Relaxed structures: R-3 La4Ti3O12(0001) on P63/mmc MoSe2(0001)

1 cell of La4Ti3O12(0001) on 3 of MoSe2(0001), with [11-20] along [1-100]; the film is strained by +3.3% and +3.3% in the plane and −2.1% along its normal. The learned potential PET-MAD placed the film on the substrate, for up to three pairs of terminations. DFT then relaxed up to 6 Å on each side of the interface, with the rest of the substrate held and the rest of the film rigid, and the same atoms of each slab alone.

The interface (12 La, 12 Mo, 36 O, 24 Se and 9 Ti atoms), relaxed in r2SCAN+rVV10:
93
Lattice="0 5.733 0 -4.9649 -2.8665 0 0 0 64" pbc="T T F"
Se -4.96 0.955 7.36
Se -1.65 0.955 7.36
Se -3.305 3.822 7.36
Mo -4.962 -0.956 9.015
Mo -3.307 1.91 9.015
Mo -1.652 4.777 9.015
Se -4.963 0.954 10.664
Se -1.653 0.954 10.664
Se -3.308 3.821 10.664
Se -1.655 -0.956 13.948
Se -3.31 1.911 13.948
Se 0 1.911 13.948
Mo -3.31 -1.911 15.608
Mo -1.655 0.955 15.608
Mo 0 3.822 15.608
Se -1.655 -0.956 17.267
Se -3.31 1.911 17.267
Se 0 1.911 17.267
Se -3.31 -1.911 20.511
Se -1.655 0.955 20.511
Se 0 3.822 20.511
Mo -1.655 -0.956 22.171
Mo -3.31 1.911 22.171
Mo 0 1.911 22.171
Se -3.31 -1.911 23.83
Se -1.655 0.955 23.83
Se 0 3.822 23.83
Se -4.926 -0.969 27.085
Se -3.268 1.889 27.086
Se -1.607 4.763 27.086
Mo -4.921 0.938 28.749
Mo -1.611 0.939 28.747
Mo -3.267 3.805 28.73
Se -4.922 -0.975 30.398
Se -3.263 1.893 30.398
Se -1.612 4.763 30.396
O -3.292 0.423 33.32
O -1.161 2.677 33.308
La -3.238 3.812 33.288
O -0.279 5.433 33.276
Ti -4.901 0.955 34.066
La -1.59 0.941 35.154
O -4.371 -0.789 35.39
O -3.671 2.205 35.376
O -1.581 4.22 35.39
Ti -3.23 3.795 36.511
O -2.729 -0.342 37.532
O -2.031 2.529 37.487
O -4.767 -2.335 37.587
La -4.883 0.93 37.621
Ti -1.582 0.949 38.802
O -3.252 1.355 39.575
O -0.393 2.192 39.576
O -1.098 5.031 39.576
La -3.237 3.816 39.871
La -4.894 0.949 41.541
O -4.876 -2.325 41.835
O -2.772 -0.295 41.835
O -2.063 2.6 41.837
Ti -1.583 0.948 42.611
La -3.238 3.815 43.792
O -3.253 1.318 43.897
O -0.424 2.209 43.9
O -1.067 5.046 43.898
Ti -4.892 0.946 44.962
O -3.751 -0.285 46.023
O -4.392 2.552 46.024
O -1.561 3.447 46.025
La -1.583 0.948 46.128
Ti -3.237 3.815 47.313
O -4.907 -1.512 48.085
O -2.048 -0.674 48.087
O -2.753 2.164 48.087
La -4.892 0.949 48.382
La -1.584 0.949 50.051
O -3.718 -0.267 50.348
O -4.427 2.572 50.346
O -1.566 3.408 50.346
Ti -3.238 3.814 51.121
La -4.893 0.948 52.302
O -4.91 -1.525 52.39
O -2.042 -0.645 52.379
O -2.723 2.154 52.378
Ti -1.581 0.946 53.408
O -0.415 -0.221 54.549
O -3.167 0.531 54.549
O -1.149 2.542 54.551
La -3.237 3.817 54.79
Ti -4.894 0.954 55.877
O -4.526 -0.681 56.62
La -1.581 0.959 56.613
O -3.655 2.087 56.618
O -1.523 4.323 56.622

The strained slab of R-3 La4Ti3O12(0001) alone (12 La, 36 O and 9 Ti atoms), relaxed in r2SCAN+rVV10:
57
Lattice="0 5.733 0 -4.9649 -2.8665 0 0 0 38.4" pbc="T T F"
O -3.288 0.433 7.539
O -1.162 2.692 7.538
O -0.27 5.453 7.536
La -3.229 3.815 7.551
Ti -4.884 0.949 8.287
La -1.575 0.948 9.389
O -4.39 -0.748 9.618
O -3.664 2.221 9.618
O -1.63 4.234 9.616
Ti -3.229 3.814 10.752
O -4.845 -2.309 11.775
O -2.753 -0.319 11.771
O -2.077 2.601 11.768
La -4.883 0.947 11.855
Ti -1.575 0.949 13.038
O -3.245 1.355 13.811
O -0.386 2.192 13.812
O -1.091 5.031 13.812
La -3.231 3.816 14.107
La -4.887 0.949 15.777
O -4.869 -2.325 16.071
O -2.765 -0.295 16.071
O -2.056 2.6 16.073
Ti -1.576 0.948 16.846
La -3.231 3.815 18.027
O -3.246 1.318 18.133
O -0.417 2.209 18.136
O -1.061 5.046 18.134
Ti -4.885 0.946 19.198
O -3.744 -0.285 20.259
O -4.385 2.552 20.259
O -1.554 3.447 20.261
La -1.576 0.948 20.363
Ti -3.23 3.815 21.549
O -4.9 -1.512 22.321
O -2.041 -0.674 22.323
O -2.746 2.164 22.323
La -4.886 0.949 22.618
La -1.577 0.949 24.287
O -3.711 -0.267 24.584
O -4.42 2.572 24.581
O -1.559 3.408 24.582
Ti -3.231 3.814 25.357
La -4.886 0.948 26.538
O -4.903 -1.526 26.626
O -2.036 -0.645 26.614
O -2.716 2.154 26.614
Ti -1.574 0.946 27.644
O -0.409 -0.222 28.785
O -3.16 0.53 28.785
O -1.142 2.542 28.787
La -3.23 3.817 29.026
Ti -4.887 0.954 30.113
La -1.574 0.959 30.849
O -4.519 -0.681 30.856
O -3.648 2.087 30.853
O -1.516 4.323 30.858
